Relaxed structures: amorphous Si74Y15Ca11 oxynitride with 48% N

A learned potential made each cell by melting and quenching, and DFT then relaxed it at 0 K.

A cell of the glass, with its volume free (Ca4N28O31Si30Y6), relaxed in r2SCAN+rVV10:
99
Lattice="10.9728 0 0 0 10.9728 0 0 0 10.9728" pbc="T T T"
Si 8.177 5.052 0.171
N 9.117 9.939 0.163
Si 2.954 5.392 0.544
N 5.904 8.229 0.472
O 1.176 10.614 0.557
N 3.895 1.36 0.805
N 8.459 3.57 0.98
N 2.996 3.736 1.039
N 0.23 3.97 0.958
N 7.338 0.899 1.062
N 10.27 1.346 1.148
Y 3.252 10.231 1.071
Si 8.949 0.206 1.247
N 5.714 3.493 1.242
O 10.357 7.758 1.166
O 7.639 6.186 1.254
Si 7.167 2.592 1.494
Si 10 3.025 1.58
Si 6.566 7.335 1.723
Si 4.21 2.662 1.826
O 2.905 6.09 2.058
O 5.458 6.494 2.654
Si 10.752 7.745 2.707
Si 7.073 0.621 2.85
O 7.168 8.324 2.826
Y 1.29 4.426 2.864
N 8.622 10.697 2.944
O 2.879 10.659 3.11
N 7.225 2.289 3.222
O 10.207 3.177 3.201
O 0.877 8.902 3.195
Ca 0.723 0.263 3.266
Si 3.931 6.524 3.256
O 5.847 10.722 3.356
N 4.258 2.631 3.479
N 0.581 6.488 3.499
Si 8.236 9.198 3.649
Y 5.925 4.2 3.748
O 9.47 8.111 3.674
O 3.279 7.954 3.76
Si 1.631 7.745 4.204
N 3.977 5.411 4.453
N 1.722 3.204 4.69
Y 4.217 10.273 4.67
Si 3.282 2.576 4.807
Ca 8.872 2.798 4.92
O 7.772 9.445 5.177
O 0.483 0.342 5.425
O 7.225 4.316 5.421
O 3.063 1.113 5.525
Ca 10.006 6.786 5.507
N 1.425 7.695 5.811
Si 3.628 5.02 6.023
O 4.125 3.42 6.083
Si 1.17 3.645 6.21
O 10.549 4.177 6.305
O 5.391 0.187 6.448
O 7.662 7.126 6.354
Si 1.612 0.693 6.479
Si 8.111 8.686 6.598
N 2.06 5.057 6.681
O 4.614 8.737 6.857
O 4.569 6.026 6.992
N 9.687 8.735 7.047
Si 1.497 6.651 7.094
Y 6.856 5.376 7.222
N 1.279 2.268 7.251
Si 5.54 9.993 7.516
O 2.393 10.822 7.567
O 7.081 9.389 7.696
N 10.856 6.404 7.784
Si 4.145 7.451 7.784
Ca 4.028 1.469 7.919
Si 10.219 4.804 7.874
O 8.653 4.703 7.963
N 2.553 7.284 8.292
Si 10.195 7.93 8.391
Si 0.691 2.348 8.852
O 5.242 7.514 8.994
O 5.293 10.502 9.026
N 0.104 3.943 9.052
O 10.635 1.132 9.386
N 4.422 3.202 9.638
O 8.938 7.97 9.588
N 0.363 8.362 9.667
Si 1.888 7.542 9.893
N 1.758 1.952 10.124
O 6.883 4.786 10.095
Y 7.118 9.572 10.053
Si 0.165 4.867 10.549
O 9.594 5.555 10.508
Si 5.357 4.256 10.606
N 1.559 5.93 10.616
Si 4.664 7.444 10.58
Si 3.235 2.525 10.696
Si 0.489 0.919 10.841
N 3.166 8.198 10.799
Si 10.031 8.595 10.768
N 4.487 5.747 10.86

A cell of the glass, with its volume free (Ca5N28O30Si29Y6), relaxed in r2SCAN+rVV10:
98
Lattice="10.7174 0 0 0 10.7174 0 0 0 10.7174" pbc="T T T"
O 8.981 9.192 0.004
Y 1.589 3.078 0.146
N 10.119 1.896 0.232
N 5.907 5.045 0.446
Si 7.247 6.221 0.501
O 0.788 9.661 0.63
Si 6.414 3.35 0.741
O 8.03 3.443 0.782
Si 10.225 8.58 0.833
O 8.733 5.856 1.227
Ca 4.213 6.988 1.328
N 6.759 7.597 1.335
O 5.477 10.554 1.423
O 1.983 1.303 1.575
Si 9.377 1.54 1.782
Si 1.119 10.659 1.888
O 1.538 4.111 2.04
N 5.628 2.619 2.09
N 7.826 1.136 2.194
Si 6.193 0.918 2.341
O 9.997 8.204 2.39
N 10.418 0.479 2.588
O 3.973 4.708 2.731
Ca 10.509 6.022 2.722
O 2.178 6.568 2.664
O 9.657 2.935 2.815
Si 6.958 7.801 3.01
Si 2.4 5.06 3.099
O 1.675 9.742 3.143
Si 4.778 3.418 3.31
Y 0.947 2.384 3.416
O 5.338 7.114 3.479
N 7.467 9.227 3.636
Y 7.862 2.642 3.985
N 5.966 0.895 4.114
O 5.997 4.273 4.129
N 7.609 6.461 4.1
Y 9.766 9.607 4.128
N 3.813 2.525 4.434
Si 6.054 5.905 4.367
O 3.637 10.379 4.51
N 1.909 4.457 4.613
Si 1.996 10.185 4.706
Si 6.997 10.327 4.818
O 10.009 5.672 4.885
Si 4.478 0.988 4.978
N 1.179 0.926 5.126
N 8.461 0.491 5.19
Si 8.744 6.488 5.388
Si 2.88 3.536 5.611
O 5.445 6.169 5.828
Ca 4.201 8.373 5.754
N 1.664 8.955 5.78
O 8.932 3.043 5.869
O 9.11 7.99 5.862
N 6.093 9.723 6.106
Si 8.7 1.546 6.499
O 4.199 1.039 6.575
Ca 0 4.58 6.669
Si 1.054 1.369 6.763
N 3.984 4.096 6.806
O 8.29 5.763 6.943
N 1.841 2.934 6.966
Si 4.855 5.483 7.185
O 10.157 1.3 7.309
N 7.258 1.339 7.443
Si 1.664 9.389 7.433
Si 6.54 10.431 7.552
O 4.044 6.803 7.682
N 1.82 0.341 7.818
Si 3.676 0.322 8.031
Y 9.064 7.89 8.046
N 3.359 9.252 7.994
Si 3.209 3.238 8.137
O 0.228 6.201 8.242
N 6.004 5.033 8.328
Si 7.714 5.011 8.377
N 0.44 8.77 8.448
O 7.579 9.429 8.369
O 5.306 10.698 8.641
N 8.331 3.442 8.849
O 3.501 1.796 8.869
Si 3.807 7.902 8.909
Si 7.178 2.062 9.012
Si 0.91 7.317 9.222
Ca 10 0.105 9.451
N 3.434 4.251 9.523
N 8.163 6.182 9.615
Si 5.133 4.33 9.689
O 2.485 7.278 9.677
N 5.891 2.788 9.925
O 7.76 0.909 9.971
O 4.962 8.015 10.008
Si 9.254 3.242 10.362
N 10.465 4.411 10.356
Si 9.68 5.855 10.532
Y 6.696 9.638 10.591
N 0.013 7.166 10.702

A cell of the glass, with its volume free (Ca4N28O31Si30Y6), relaxed in r2SCAN+rVV10:
99
Lattice="10.6359 0 0 0 10.6359 0 0 0 10.6359" pbc="T T T"
O 4.518 2.598 0.008
O 6.515 7.469 0.011
Si 10.519 8.318 0.248
Si 7.658 8.567 0.229
Y 4.441 7.613 0.338
O 0.261 4.738 0.423
O 5.338 5.287 0.701
Ca 7.737 5.498 0.701
O 8.229 1.609 0.78
Si 0.538 3.14 0.802
O 5.318 9.921 0.765
Si 1.432 5.867 0.895
N 2.251 3.017 0.991
N 2.735 9.144 1.071
O 0.582 7.215 1.196
O 10.039 9.594 1.19
N 7.742 8.838 1.998
O 10.571 2.679 2.222
Si 5.23 10.632 2.229
O 1.248 0.495 2.301
N 6.141 1.363 2.326
Si 7.779 1.718 2.347
Si 2.832 3.816 2.433
Si 2.513 10.102 2.416
N 1.868 5.279 2.474
O 3.718 0.586 2.567
Si 9.156 9.66 2.587
O 4.3 4.067 2.999
O 8.517 5.627 2.97
O 7.947 3.174 3.115
O 6.117 6.856 3.081
N 8.698 0.555 3.229
Si 0.963 1.822 3.175
Si 6.63 8.478 3.306
N 5.267 9.451 3.543
O 2.246 2.751 3.582
N 2.471 9.225 3.863
Si 0.984 5.531 3.96
Si 7.557 6.461 3.979
N 10.205 9.448 3.983
Ca 4.778 2.186 4.187
O 0.631 7.085 4.184
Si 8.589 4.177 4.271
N 10.37 4.431 4.412
Ca 4.531 5.773 4.499
Si 0.974 8.648 4.537
Si 9.708 0.347 4.59
N 7.666 8.042 4.583
N 0.321 1.502 4.702
Si 3.929 9.489 4.777
O 2.233 5.294 5.046
N 7.386 5.221 5.116
Si 10.554 3.048 5.449
N 4.002 0.285 5.732
N 8.855 2.94 5.677
O 3.996 8.121 5.721
O 6.618 1.154 5.937
O 8.989 0.298 6.09
O 1.187 8.95 6.099
N 3.927 3.609 6.251
Si 2.424 4.359 6.379
Si 8.079 1.69 6.555
N 1.101 3.299 6.638
O 5.572 6.509 6.583
Y 7.936 8.87 6.618
Si 5.36 0.408 6.813
Si 6.984 5.605 6.788
Si 4.873 7.959 7.166
Y 2.658 1.504 7.313
N 5.787 9.422 7.285
N 6.657 4.018 7.404
Si 5.018 3.422 7.562
O 2.316 5.506 7.613
N 7.908 6.706 7.633
O 9.685 8.554 7.842
N 4.959 1.694 7.948
Y 1.333 7.869 7.859
N 8.116 1.807 8.255
O 10.594 6.317 8.518
N 3.901 7.491 8.524
Si 9.187 7.162 8.589
Si 7.693 3.41 8.655
Y 0.344 4.17 8.708
N 4.544 4.571 8.834
O 2.395 3.061 8.926
Si 3.399 5.839 8.873
O 8.849 4.406 9.119
N 2.675 0.671 9.69
N 0.843 9.133 9.713
Ca 9.548 0.521 9.832
O 6.718 3.442 10.044
O 7.653 9.903 9.964
O 0.082 2.38 10.121
Si 2.938 2.268 10.241
Y 6.33 1.027 10.282
Si 5.203 4.09 10.316
N 9.047 7.606 10.303
N 2.607 6.067 10.356
Si 2.15 9.922 10.375

A cell of the glass, with its volume free (Ca5N28O30Si29Y6), relaxed in r2SCAN+rVV10:
98
Lattice="10.7369 0 0 0 10.7369 0 0 0 10.7369" pbc="T T T"
Ca 4.366 4.223 0.389
N 6.412 7.934 0.351
N 0.272 9.768 0.372
Si 5.607 1.303 0.68
O 2.198 3.23 0.691
Si 7.304 6.55 0.74
Y 2.117 0.786 0.778
N 6.17 2.848 0.931
Si 7.231 4.053 0.872
O 8.96 0.896 0.987
N 6.319 10.565 1.03
O 4.137 1.331 1.423
N 8.814 3.722 1.434
N 8.879 6.679 1.436
Si 3.088 7.75 1.484
Si 9.623 5.214 1.582
N 0.475 4.967 1.746
N 3.069 6.098 1.691
N 6.479 5.392 1.871
Si 9.253 2.125 2.016
Si 1.173 3.442 1.957
N 0.265 1.991 2.099
Ca 10.009 8.597 2.268
N 3.675 8.796 2.599
Ca 6.016 8.846 2.709
N 2.179 0.396 3.071
Si 2.777 5.224 3.154
O 4.287 4.53 3.26
N 2.055 3.597 3.434
Si 5.876 4.811 3.351
Si 0.639 0.917 3.464
N 8.639 1.907 3.548
Ca 4.096 2.046 3.607
O 10.35 10.427 3.628
O 6.304 3.279 3.709
Si 2.948 9.802 3.746
O 8.196 8.733 3.85
N 2.159 6.111 4.395
O 10.18 6.996 4.413
Si 7.579 2.705 4.561
O 0.557 1.838 4.824
O 6.002 5.521 4.828
O 2.134 8.854 4.785
O 4.083 10.565 4.815
Y 8.508 0.037 4.869
O 5.473 8.157 4.867
Si 1.338 3.279 5.015
Si 8.945 7.884 5.067
Si 0.676 6.088 5.172
N 0.136 4.454 5.4
O 7.017 1.509 5.48
N 8.177 4.087 5.499
Y 3.622 7.267 5.656
Si 7.2 5.401 5.966
N 7.78 7.038 5.961
O 9.55 9.088 6.007
Si 6.375 8.058 6.215
N 2.318 3.059 6.368
Si 3.641 10.513 6.432
O 2.104 0.282 6.472
Si 9.606 4.032 6.453
Y 0.905 9.037 6.608
O 6.765 9.636 6.561
N 0.912 6.799 6.695
O 3.902 5.283 7.008
O 9.724 2.456 7.089
O 3.509 9.027 7.122
N 4.764 0.688 7.396
N 5.421 7.336 7.397
Si 2.833 4.127 7.516
N 6.686 4.986 7.596
Si 6.324 10.704 7.746
Y 1.08 1.42 7.917
N 9.521 5.115 7.858
O 7.641 0.853 7.971
Si 5.217 5.774 7.97
Si 0.302 6.091 8.117
Si 8.831 1.848 8.425
O 1.569 4.805 8.405
O 3.827 3.269 8.571
O 1.161 9.624 8.633
Si 4.152 1.64 8.721
Si 7.982 4.747 8.752
O 8.123 3.142 9.054
O 6.123 9.727 9.093
N 10.025 1.042 9.263
O 2.734 1.096 9.312
Y 4.444 8.217 9.262
O 4.531 5.921 9.447
N 0.356 7.111 9.449
O 5.318 1.425 9.773
Si 0.986 8.653 9.944
O 8.481 9.616 10.22
N 7.435 5.249 10.293
Ca 1.698 5.636 10.604
Si 6.907 9.51 10.623
Si 9.674 10.708 10.552
N 2.582 8.258 10.689

A cell of the glass, with its volume free (Ca4N28O31Si30Y6), relaxed in r2SCAN+rVV10:
99
Lattice="10.7603 0 0 0 10.7603 0 0 0 10.7603" pbc="T T T"
N 6.309 10.506 0.023
O 1.231 4.479 0.231
O 6.082 5.954 0.323
Si 4.698 9.86 0.341
N 1.74 1.682 0.398
N 8.287 8.426 0.496
Y 3.899 6.429 0.597
O 0.069 6.752 0.567
O 4.752 8.333 0.596
O 7.435 3.497 0.674
Si 7.421 5.214 0.656
Si 0.517 0.524 0.916
Si 3.394 1.689 0.95
N 9.69 1.05 1.189
N 3.765 0.039 1.45
O 3.265 2.89 2.095
Y 10.454 4.968 2.159
Si 8.238 8.875 2.168
Si 7.183 3.46 2.358
N 7.929 5.132 2.383
N 1.189 10.566 2.441
Si 8.652 0.841 2.512
O 5.619 3.735 2.55
O 2.889 8.354 2.603
O 9.818 8.786 2.629
N 7.559 10.319 2.587
Si 2.865 10.044 2.744
N 3.553 5.676 2.764
Si 4.101 4.055 3.035
O 7.323 7.744 2.982
N 7.924 2.242 3.145
Si 10.705 9.882 3.476
N 10.697 3.387 3.629
Si 7.437 6.251 3.596
Si 3.313 7.127 3.629
O 9.726 0.429 3.853
Y 1.844 2.275 4.046
N 0.125 6.088 4.068
Ca 5.878 9.727 4.059
N 3.649 10.57 4.137
O 6.06 5.729 4.28
O 4.658 7.717 4.446
O 3.753 3.412 4.453
Si 0.185 4.56 4.864
O 8.376 6.367 4.903
O 2.328 7.165 4.921
N 0.422 9.106 4.885
Y 8.995 2.181 5.109
Si 0.675 7.373 5.06
Si 5.352 6.601 5.465
Si 3.179 0.06 5.744
N 1.61 0.859 5.726
O 1.431 4.037 5.703
O 9.529 4.291 5.825
N 7.029 2.004 6.205
Si 8.359 5.412 6.207
O 6.424 7.492 6.344
Si 0.975 10.072 6.297
O 4.289 5.919 6.446
O 6.957 4.642 6.457
O 4.349 0.998 6.558
Ca 3.403 3.682 6.604
O 6.153 9.986 6.566
N 0.556 7.213 6.723
N 2.604 9.555 6.778
Si 5.997 0.877 6.938
Y 2.778 7.418 7.389
Si 6.794 3.234 7.469
Si 6.061 8.621 7.506
N 8.696 6.194 7.639
N 0.023 10.359 7.642
Si 10.255 6.891 7.907
N 5.238 3.57 8.081
O 4.748 8.009 8.181
N 6.464 1.183 8.529
Ca 2.152 0.533 8.616
N 8.103 3.619 8.571
Ca 5.826 5.793 8.6
O 7.116 8.662 8.745
N 10.736 5.461 8.831
N 2.523 2.998 8.873
Si 9.055 4.961 8.866
Si 10.261 9.765 9.075
N 10.013 8.067 9.159
Si 4.136 3.393 9.357
O 8.779 10.436 9.529
O 10.558 2.649 9.637
O 4.159 10.488 9.609
O 2.215 6.797 9.709
Si 5.433 0.865 9.753
Y 8.571 1.904 9.981
O 4.094 4.89 9.953
Si 1.313 2.995 10.054
Si 0.962 5.887 10.121
Si 7.52 9.498 10.102
O 0.516 10.25 10.33
N 8.665 5.732 10.408
N 4.593 2.151 10.542
Si 9.414 7.317 10.577

A cell of the glass, with its volume free (Ca5N30O31Si31Y6), relaxed in r2SCAN+rVV10:
103
Lattice="10.9677 0 0 0 10.9677 0 0 0 10.9677" pbc="T T T"
N 9.348 0.587 0.225
O 5.096 9.286 0.225
O 10.608 3.823 0.402
N 1.402 5.799 0.627
Ca 10.041 9.141 0.573
N 6.927 6.093 0.668
N 2.68 8.356 0.808
N 0.925 1.585 0.917
N 6.056 3.317 1.359
Si 0.312 2.982 1.595
O 7.969 9.186 1.654
O 2.925 10.75 1.663
Si 6.641 4.892 1.837
Y 6.002 7.959 1.836
Si 1.532 0.563 2.132
Ca 7.979 1.598 2.214
Y 3.935 2.337 2.241
O 1.684 3.708 2.156
Si 1.395 5.365 2.307
Si 3.015 9.026 2.304
O 0.266 10.515 2.315
O 10.03 2.913 2.675
O 5.4 5.686 2.723
N 7.922 4.795 3.037
O 2.757 5.873 3.079
N 4.48 8.917 3.149
N 10.941 5.508 3.194
Si 8.462 9.264 3.18
O 9.996 8.57 3.277
O 2.118 1.305 3.437
Si 9.656 4.435 3.366
O 5.745 1.646 3.603
N 1.819 8.781 3.578
Si 0.357 9.52 3.611
Si 4.139 5.244 3.728
O 7.44 8.215 3.918
N 4.097 3.591 4.035
N 8.396 10.748 3.985
Ca 5.75 10.504 4.528
Si 5.369 2.747 4.798
Si 7.689 4.923 4.796
N 9.222 4.149 4.994
O 10.963 10.365 4.965
O 4.336 6.095 5.078
Y 3.424 8.108 5.077
O 6.444 3.916 5.305
Ca 0.012 6.89 5.304
Si 9.343 10.526 5.388
Si 7.502 8.015 5.613
N 7.408 6.32 5.725
Ca 2.539 1.042 5.833
O 5.086 1.823 6.115
N 8.999 8.926 6.143
O 3.949 10.111 6.12
N 6.311 8.991 6.202
O 9.244 0.679 6.53
Si 9.941 4.057 6.54
O 1.783 7.403 6.677
N 0.021 2.733 6.838
Y 5.469 5.762 6.898
N 10.287 5.609 6.999
Si 4.981 9.259 7.17
N 4.292 7.705 7.308
N 8.66 3.354 7.558
Si 9.495 1.81 7.728
Si 9.467 9.05 7.795
O 0.062 9.521 7.798
N 2.521 1.761 8.036
Si 2.761 7.58 7.963
Y 5.669 1.495 8.272
Si 0.964 2.485 8.257
N 4.076 4.264 8.262
Si 9.643 6.079 8.431
O 9.402 7.65 8.529
O 8.051 1.24 8.615
N 5.217 10.148 8.629
O 2.451 9.112 8.657
Si 7.766 3.986 8.798
N 10.653 1.631 9.037
Si 3.157 3.003 9.044
N 8.009 5.627 8.962
O 8.871 9.914 9.053
O 5.51 6.249 9.226
Si 0.905 9.337 9.164
N 2.794 6.614 9.412
N 6.538 3.256 9.544
N 1.576 3.669 9.45
Si 4.066 5.462 9.477
O 10.553 5.6 9.654
Si 8.361 0.263 9.882
O 7.033 8.166 9.886
Si 6.933 6.512 10.032
Si 6.1 9.52 9.952
O 0.615 7.973 10.066
N 4.193 2.131 10.27
N 0.926 10.51 10.317
Si 0.659 4.722 10.432
Y 3.314 10.467 10.368
O 6.884 10.887 10.457
Si 10.917 0.895 10.568
Si 5.365 3.356 10.765
Si 1.955 7.22 10.83
O 4.32 4.704 10.907
